Relaxed surfaces of Al2O3 (R-3)

Miller indices refer to the conventional cell with roughly a = 8.0 Å, c = 9.5 Å. A slab's termination, or an adsorbate's site, needn't be the most stable one. Unless it was free, the lattice is the bulk crystal's, which may come from another functional.

A (21-31) slab (40 Al and 60 O atoms), relaxed in r2SCAN with the first 35 atoms held:
100
Lattice="5.6002 0 0 -0.4137 12.3916 0 0 0 26.3633" pbc="T T F"
O 0.912 0.883 10.934
O 1.938 8.181 11.014
O 1.472 5.22 11.077
O 5.036 6.618 11.277
Al 5.324 4.803 11.547
O 0.013 2.989 11.818
O 3.577 4.387 12.017
O 3.111 1.426 12.08
O 4.136 8.723 12.16
O 4.508 11.653 12.386
Al -0.121 9.927 12.527
O 1.85 10.268 12.455
Al 1.2 1.813 12.683
Al 2.665 11.905 12.669
Al 2.386 8.502 12.811
Al 3.986 2.799 12.94
Al 2.108 5.098 12.954
Al 4.893 7.076 13.096
O 0.265 5.35 13.237
O 2.923 6.735 13.168
O 2.076 3.186 13.542
O 0.636 8.28 13.463
O 1.609 0.225 13.606
O 5.173 1.623 13.805
Al 5.049 12.2 14.076
O -0.263 10.386 14.346
O 3.301 11.783 14.546
O 2.835 8.823 14.609
O 4.274 3.728 14.689
O 4.646 6.658 14.914
O 1.988 5.273 14.983
Al 0.017 4.932 15.056
Al 2.803 6.91 15.197
Al 0.925 9.21 15.212
Al 2.524 3.507 15.34
O 3.508 1.893 6.979
O 2.636 11.229 7.006
O 4.404 6.196 7.153
O 1.887 7.821 7.214
O 4.59 8.993 7.263
Al 0.018 7.46 7.584
Al 2.81 9.392 7.595
Al 3.913 0.402 7.788
Al 2.676 6.19 7.811
Al 1.112 11.634 7.85
Al 2.287 2.742 7.93
O 0.496 3.1 8.002
O 3.078 4.381 8.037
Al 5.071 4.64 8.063
O 4.963 11.659 8.178
O 0.876 5.876 8.386
O 2.152 0.664 8.601
O 1.293 10.029 8.598
Al 5.125 9.757 8.893
O -0.121 7.97 9.35
O 3.433 9.386 9.456
O 4.453 1.229 9.619
O 3.008 6.456 9.58
O 4.781 4.226 9.838
Al 0.166 2.529 9.938
O 2.16 2.853 9.878
Al 2.944 4.508 10.175
Al 1.072 6.802 10.188
Al 2.671 1.085 10.318
Al 1.943 10.061 10.445
Al 3.879 7.816 10.452
O 0.057 10.457 10.595
O 2.806 11.691 10.615
Al 4.736 12.117 10.646
Al 3.711 10.201 15.488
Al 2.204 0.079 15.567
O 2.98 1.721 15.665
Al 5.063 2.082 15.673
O 0.367 0.351 15.842
O 0.777 3.264 15.844
O 1.368 7.635 16.125
O 1.839 10.543 16.073
O 4.915 9.022 16.273
Al 5.246 7.208 16.658
O -0.037 5.405 16.918
O 2.902 3.936 17.073
O 3.51 6.806 17.058
O 3.978 11.087 17.351
Al 2.782 1.985 17.538
O 4.575 1.95 17.452
O 2.173 0.221 17.585
Al 2.222 10.745 17.876
Al -0.198 12.182 17.943
Al 1.144 4.45 18.036
Al 3.864 5.135 17.957
Al 2.038 7.498 18.045
Al 4.835 9.408 18.084
O 0.217 7.858 18.324
O 2.975 9.074 18.401
O 0.538 10.581 18.482
O 1.553 2.737 18.621
O 2.192 5.756 18.734
Al 5.469 2.328 18.952
O 5.056 4.12 18.963
O 5.446 0.674 19.409

A (21-34) slab (48 Al and 72 O atoms), relaxed in r2SCAN:
120
Lattice="5.6002 0 0 0.2758 17.8376 0 0 0 23.6463" pbc="T T F"
O 0.708 12.767 6.946
O 3.84 14.023 6.969
O 1.137 4.783 7.109
O 5.518 9.258 7.113
O 5.164 16.105 7.135
O 2.456 7.374 7.335
Al 4.165 7.917 7.313
Al 0.575 10.978 7.29
O 5.466 1.748 7.438
Al 5.584 14.383 7.394
Al 2.794 5.383 7.511
O 4.508 6.162 7.541
O 2.36 11.104 7.471
O 3.344 17.642 7.474
O 3.144 3.57 7.587
Al 2.481 13.047 7.607
Al 3.387 15.815 7.554
Al 4.98 0.015 7.815
Al 1.283 3.006 7.827
O 1.76 14.831 7.899
Al 0.263 5.527 8.549
Al 4.15 2.572 8.656
O 3.76 8.871 8.8
O 5.05 11.078 8.775
O 5.639 3.715 9.027
O 1.033 17.299 8.98
O 2.05 1.93 9.124
Al 5.504 9.223 9.123
Al 3.089 10.612 9.06
Al 2.495 0.144 9.184
O 2.167 5.693 9.23
Al 2.246 7.684 9.199
O 0.391 7.429 9.319
O 3.146 12.599 9.285
O 5.385 14.26 9.258
O 3.261 16.078 9.424
O 4.284 0.779 9.482
O 1.603 9.615 9.567
Al 1.332 15.502 9.644
Al 5.03 12.598 9.818
O 3.623 3.343 10.421
O 4.792 5.544 10.477
Al 0.02 0.252 10.673
Al 2.995 5.116 10.74
O 0.88 12.031 10.737
Al 4.118 15.152 10.696
Al 5.353 3.791 10.849
O 3.115 7.394 10.799
O 5.704 16.154 10.924
O 1.978 0.271 11.021
Al 2.136 2.312 11
Al 5.039 7.279 11.01
O 5.241 9.184 10.959
O 3.159 10.871 11.039
O 2.171 14.49 10.987
Al 2.585 12.693 11.087
O 0.265 2.043 11.28
O 1.496 4.184 11.316
Al 1.175 10.24 11.357
O 4.391 13.316 11.408
O 0.795 6.767 12.238
Al 4.011 9.842 12.289
O 3.69 15.898 12.331
O 4.646 0.202 12.366
O 2.933 1.974 12.625
Al 2.602 7.389 12.559
O 2.027 9.212 12.607
Al 5.748 12.803 12.636
Al 3.051 17.771 12.647
O 5.083 3.929 12.722
O 3.015 5.593 12.66
O 5.546 10.899 12.687
O 2.072 12.689 12.847
Al 5.434 16.292 12.798
O 4.307 8.052 12.91
Al 2.191 14.966 12.906
Al 4.891 1.993 12.974
Al 1.068 4.93 12.951
O 0.394 14.539 13.169
O 1.563 16.74 13.226
Al 0.156 7.484 13.829
Al 3.854 4.581 14.003
O 3.584 10.468 14.08
O 0.627 1.466 14.165
O 1.926 4.004 14.222
O 4.795 12.653 14.327
O 5.402 5.823 14.388
O 2.041 7.484 14.361
Al 2.941 12.399 14.447
O 3.02 14.389 14.416
O 2.86 0.316 14.522
Al 2.416 2.101 14.463
Al 5.283 10.86 14.523
Al 2.098 9.471 14.586
O 5.148 16.368 14.619
O 4.154 2.784 14.666
O 1.426 11.211 14.846
O 5.736 9.005 14.871
Al 1.036 17.511 14.99
Al 4.924 14.555 15.097
O 3.427 5.252 15.748
Al 5.531 2.23 15.832
Al 3.904 17.077 15.819
Al 2.706 7.036 16.039
Al 1.8 4.267 16.092
O 0.678 13.92 16.105
Al 2.392 14.699 16.135
O 2.043 16.513 16.059
O 5.045 0.497 16.208
O 1.842 2.441 16.172
O 2.827 8.978 16.175
Al 5.202 5.699 16.252
Al 1.021 12.165 16.333
O 2.731 12.709 16.311
Al 4.611 9.105 16.357
O 5.622 3.978 16.511
O 5.269 10.825 16.533
O 4.05 15.299 16.537
O 1.346 6.06 16.677
O 4.479 7.316 16.7

A (11-23) slab (40 Al and 60 O atoms), relaxed in r2SCAN with the first 37 atoms held:
100
Lattice="5.6002 0 0 0.1379 12.6444 0 0 0 26.1735" pbc="T T F"
Al 5.462 10.228 10.889
Al 0.155 6.722 11.071
Al 2.246 8.826 11.205
O 1.609 10.705 11.298
Al 3.986 3.785 11.384
O 2.126 6.8 11.411
O 0.403 8.547 11.461
O 5.613 4.91 11.557
O 2.076 3.188 11.779
O 0.774 0.741 11.916
Al 2.524 1.396 12.128
O 4.274 2.051 12.339
O 3.111 12.248 12.476
O 5.173 10.526 12.699
O 4.784 6.89 12.795
O 3.061 8.637 12.845
Al 1.2 11.651 12.872
O 3.577 4.732 12.957
Al 2.941 6.61 13.051
Al 5.031 8.714 13.185
Al 5.324 5.208 13.367
Al 5.617 1.702 13.549
Al 2.108 3.806 13.683
O 1.472 5.684 13.776
O 1.988 1.779 13.889
O 0.265 3.526 13.939
Al 3.986 11.409 13.862
O 5.613 12.534 14.035
O 2.076 10.813 14.257
O 0.774 8.365 14.394
Al 2.524 9.02 14.606
O 4.274 9.675 14.817
O 2.973 7.227 14.954
O 5.036 5.506 15.177
O 4.646 1.869 15.273
O 2.923 3.616 15.323
Al 1.063 6.631 15.35
O 1.367 10.664 6.9
O 4.443 11.871 7.016
Al 3.043 10.997 7.347
O 3.217 9.267 7.636
O 5.621 7.749 7.696
O 5.033 4.271 7.798
Al 0.317 11.726 7.875
O 3.732 2.195 7.971
O 3.225 5.87 7.958
Al 1.379 8.985 7.976
O 0.652 0.905 8.182
Al 3.259 4.032 8.249
Al 5.112 6.072 8.244
Al 5.488 2.581 8.279
Al 2.4 1.22 8.703
O 1.637 3.145 8.717
Al 4.378 8.709 8.829
O 2.517 11.92 8.846
O 0.139 9.997 8.991
O 0.883 5.71 9.476
O 2.034 8.168 9.46
Al 2.612 6.437 9.594
O 4.408 7.108 9.846
O 3.137 4.599 10.067
O 5.259 2.752 10.174
Al 1.208 4.018 10.328
O 3.027 1.087 10.404
O 4.914 11.979 10.417
O 3.739 9.74 10.476
Al 3.118 11.578 10.502
Al 4.924 1.063 10.826
Al 2.776 1.648 15.541
O 3.559 12.36 15.552
Al 4.903 3.681 15.687
Al 5.167 0.202 15.831
Al 0.11 9.281 15.846
Al 3.841 6.364 16.348
O 1.956 9.353 16.339
Al 2.061 11.44 16.256
O 1.222 0.582 16.446
O 5.41 7.637 16.571
O 5.705 11.024 16.559
O 1.914 5.811 16.682
O 0.656 3.274 16.946
Al 2.421 3.981 17.107
O 3.028 2.239 17.248
O 4.172 4.681 17.269
O 2.794 11.033 17.852
O 3.427 7.267 18.003
Al 2.676 9.099 18.012
Al 4.549 11.173 17.998
O 4.82 0.272 18.192
Al 0.803 1.555 18.195
Al 5.205 7.768 18.424
Al 5.588 4.305 18.451
Al 1.828 6.337 18.493
O 4.482 9.45 18.54
Al 3.636 1.612 18.755
O 1.877 4.523 18.789
O 1.344 8.2 18.806
O 5.651 6.105 18.931
O 5.089 2.644 19.094
O 2.068 1.178 19.334

A (12-32) slab (40 Al and 60 O atoms), relaxed in r2SCAN:
100
Lattice="7.8218 0 0 -0.1975 9.7771 0 0 0 25.153" pbc="T T F"
O 0.505 3.462 6.886
O 4.787 6.18 7.296
Al 0.731 5.038 7.421
O 4.82 1.155 7.517
O 7.151 8.454 7.459
O 2 0.731 7.615
Al 6.244 0.128 7.716
O 2.195 5.719 7.886
Al 1.278 2.311 7.964
Al 3.884 4.896 8.04
Al 3.357 9.685 8.04
Al 5.926 7.154 8.086
O 5.229 3.718 8.227
O 2.342 8.252 8.262
O 2.828 3.207 8.449
O 7.275 5.67 8.431
O 4.917 8.69 8.399
Al 0.776 9.153 8.437
O 7.556 1.004 8.473
Al 4.401 2.297 9.083
Al 6.656 3.934 9.192
Al 2.319 6.871 9.452
O 0.55 3.145 9.577
O 3.864 0.5 9.746
O 3.635 5.259 9.842
O 0.57 7.919 9.874
O 5.829 7.146 9.985
O 5.951 2.482 10.187
Al 2.199 3.977 10.24
Al 7.517 1.476 10.291
Al 7.473 6.387 10.291
Al 4.831 8.846 10.29
O 1.239 0.53 10.508
O 1.299 5.613 10.503
O 6.445 4.888 10.704
O 3.47 7.601 10.718
O 3.345 2.623 10.788
O 6.398 9.686 10.792
Al 4.795 5.998 11.032
Al 2.855 0.804 11.268
Al 0.259 8.812 11.519
Al 6.18 3.493 11.945
O 7.452 1.989 12.073
O 7.647 6.928 12.059
O 4.234 9.613 12.054
O 1.878 3.97 12.24
O 4.584 4.6 12.261
O 1.82 8.989 12.501
Al 5.986 0.633 12.602
Al 3.516 3.121 12.577
Al 1.045 5.609 12.551
Al 3.417 8.009 12.577
O 5.014 7.03 12.652
O 2.447 1.642 12.892
O 5.154 2.271 12.913
O 7.402 4.253 13.08
O 2.601 6.406 13.099
O 7.009 9.091 13.094
Al 0.852 2.748 13.208
Al 6.575 7.206 13.634
Al 4.177 5.438 13.885
Al 2.237 0.243 14.121
O 0.587 1.353 14.449
O 3.687 3.619 14.365
O 0.436 6.333 14.361
O 3.365 8.418 14.435
O 5.733 0.629 14.65
O 5.793 5.712 14.645
Al 4.833 2.265 14.913
Al 7.336 4.766 14.862
Al 2.003 7.173 14.863
Al 7.183 9.632 14.862
O 1.08 3.76 14.966
O 1.005 8.873 15.168
O 3.396 0.983 15.311
O 6.264 8.1 15.279
O 3.168 5.741 15.407
O 6.482 3.097 15.576
Al 4.515 9.147 15.701
Al 0.376 2.307 15.961
Al 2.631 3.944 16.071
O 7.579 0.572 16.722
O 4.203 3.035 16.704
O 7.298 5.238 16.68
Al 6.058 6.865 16.716
O 1.917 7.328 16.754
O 1.803 2.524 16.926
O 4.493 7.767 16.891
Al 3.148 1.345 17.113
Al 3.477 6.333 17.113
Al 0.909 8.865 17.067
Al 5.754 3.931 17.189
O 4.837 0.523 17.267
Al 0.788 6.114 17.437
O 5.032 5.51 17.538
O 2.212 5.086 17.636
Al 6.301 1.204 17.732
O 7.506 7.565 17.694
O 2.244 0.062 17.857
O 6.526 2.78 18.267

A (21-31) slab (80 Al and 120 O atoms), relaxed in r2SCAN:
200
Lattice="11.2004 0 0 -0.4137 12.3916 0 0 0 26.5629" pbc="T T F"
O 5.65 9.897 6.774
O -0.117 10.321 7.06
Al 10.691 11.982 7.124
O 8.399 8.717 7.332
O 2.767 8.85 7.374
O 3.255 11.666 7.376
O 9.006 11.859 7.358
Al 4.094 10.121 7.5
O 10.168 3.856 7.634
O 4.566 3.818 7.656
O 2.021 5.445 7.718
O 7.62 5.412 7.7
O 0.711 0.935 7.786
O 4.701 6.646 7.766
O 10.331 6.632 7.763
Al 6.702 9.33 8.007
Al 9.32 10.047 8.034
Al 0.171 5.138 8.065
Al 5.746 5.13 8.066
Al 8.517 7.004 8.055
Al 2.906 7.074 8.067
Al 1.171 9.474 8.132
Al 2.834 3.793 8.287
Al 8.427 3.788 8.284
Al 2.61 0.188 8.411
Al 8.041 0.265 8.425
O 8.893 1.924 8.398
O 6.263 0.708 8.476
O 3.288 1.912 8.484
Al 5.251 2.262 8.547
Al 10.843 2.35 8.511
O 1.052 3.473 8.892
O 6.655 3.478 8.897
O 7.608 10.681 8.888
O 6.997 7.734 8.982
O 1.379 7.801 8.987
O 4.953 9.263 9.107
O 1.522 10.918 9.085
O 10.473 9.173 9.161
Al 5.24 7.428 9.401
Al 10.842 7.383 9.412
O 0.034 5.578 9.85
O 5.608 5.583 9.837
O 9.118 6.924 9.931
O 3.512 6.976 9.934
O 8.845 3.971 10.05
O 3.165 4.036 10.061
O 9.789 11.358 10.198
O 7.939 0.469 10.316
O 2.119 0.561 10.305
O 10.63 1.744 10.265
O 4.942 1.876 10.312
O 4.062 11.444 10.271
Al 5.877 0.153 10.386
Al 3.078 2.135 10.617
Al 8.732 2.099 10.64
Al 0.313 0.052 10.684
Al 1.22 4.412 10.686
Al 6.787 4.394 10.669
Al 2.341 11.088 10.736
Al 8.02 11.063 10.705
Al 7.646 7.683 10.838
Al 4.018 5.431 10.926
Al 9.613 5.399 10.945
Al 2.047 7.7 10.861
Al 4.814 9.781 10.89
Al 10.453 9.686 10.989
O 0.211 7.976 11.133
O 5.817 7.975 11.106
O 2.847 9.337 11.066
O 8.498 9.309 11.097
O 6.259 10.894 11.302
O 7.247 2.815 11.547
O 7.689 5.731 11.498
O 2.082 5.777 11.51
O 0.617 10.881 11.524
O 1.631 2.839 11.585
O 5.195 4.206 11.785
O 10.797 4.192 11.811
Al 5.496 2.396 12.027
Al 11.108 2.397 12.07
O 5.803 0.607 12.249
O 0.168 0.613 12.398
O 3.727 1.983 12.438
O 9.347 1.976 12.463
O 8.399 11.413 12.549
O 4.277 6.343 12.612
O 9.866 6.346 12.608
O 2.773 11.418 12.553
O 4.611 9.293 12.784
O 10.21 9.262 12.844
Al 5.577 7.596 12.913
O 1.942 7.872 12.901
O 7.533 7.864 12.89
Al -0.018 7.558 12.957
Al 2.768 9.512 13.081
Al 8.375 9.492 13.107
Al 6.546 11.812 13.091
Al 0.933 11.801 13.236
Al 4.116 0.399 13.327
Al 2.524 6.1 13.281
Al 8.124 6.1 13.281
Al 9.703 0.388 13.472
Al 2.281 2.688 13.482
Al 7.874 2.708 13.456
Al 5.067 4.642 13.606
O 6.038 2.938 13.719
O 3.107 4.328 13.662
O 8.716 4.336 13.673
Al 10.672 4.604 13.65
O 0.437 2.907 13.779
O 2.275 0.782 14.01
O 7.85 0.787 14.014
O 0.772 5.857 13.951
O 6.383 5.854 13.954
O 1.322 10.217 14.125
O 6.902 10.224 14.1
O 4.881 11.587 14.165
O 10.446 11.593 14.314
Al 5.141 9.803 14.493
Al 10.753 9.804 14.536
O -0.146 7.994 14.778
O 5.452 8.008 14.752
O 4.432 1.319 15.039
O 3.417 9.361 14.978
O 9.002 9.385 15.016
O 2.967 6.423 15.053
O 8.56 6.469 15.065
O 9.99 1.306 15.261
O 4.838 4.224 15.43
O 2.202 2.863 15.497
O 7.751 2.891 15.466
O 10.432 4.225 15.457
Al 5.796 2.514 15.574
Al 1.031 6.769 15.637
Al 6.636 6.801 15.618
Al 0.234 2.419 15.673
Al 3.002 4.5 15.702
Al 8.603 4.517 15.725
Al 2.708 1.112 15.827
Al 8.229 1.137 15.858
Al 3.829 7.788 15.877
Al 9.462 7.806 15.894
Al 1.971 10.065 15.946
Al 7.517 10.101 15.923
Al 4.736 12.148 15.878
O 8.31 11.731 16.247
Al 10.372 12.047 16.177
O 0.986 0.756 16.292
O 0.106 10.324 16.251
O 5.619 10.455 16.298
O 2.929 11.639 16.258
O 6.46 0.842 16.365
O 1.883 8.164 16.502
O 7.404 8.229 16.513
O 1.536 5.224 16.629
O 7.131 5.276 16.632
O 5.015 6.622 16.713
O 10.641 6.617 16.726
Al 5.407 4.817 17.151
Al 11.009 4.772 17.162
O 5.776 3.027 17.402
O 3.527 1.282 17.478
O 0.095 2.937 17.456
O 3.67 4.399 17.576
O 9.252 4.466 17.581
O 8.641 1.519 17.674
O 3.996 8.727 17.671
O 9.594 8.722 17.666
Al -0.202 9.938 18.016
Al 5.406 9.85 18.052
O 1.761 10.288 18.079
O 9.986 11.492 18.087
Al 8.208 11.935 18.138
O 7.356 10.275 18.165
Al 2.439 12.012 18.152
Al 2.214 8.407 18.275
Al 7.822 8.412 18.279
Al 3.877 2.726 18.431
Al 6.929 2.153 18.529
Al 2.143 5.126 18.496
Al 7.732 5.196 18.508
Al 4.878 7.062 18.498
Al 10.503 7.07 18.497
Al 9.547 2.87 18.556
O 0.348 5.554 18.797
O 5.918 5.568 18.8
O 3.028 6.755 18.845
O 4.337 11.265 18.777
O 8.629 6.788 18.863
O 6.081 8.344 18.929
O 0.483 8.382 18.907
Al 0.955 2.079 19.063
O 7.243 0.341 19.205
O 1.794 0.534 19.187
O 2.282 3.35 19.189
O 7.85 3.483 19.231
Al 5.558 0.218 19.439
O 5.166 1.879 19.503
O 10.599 2.303 19.789
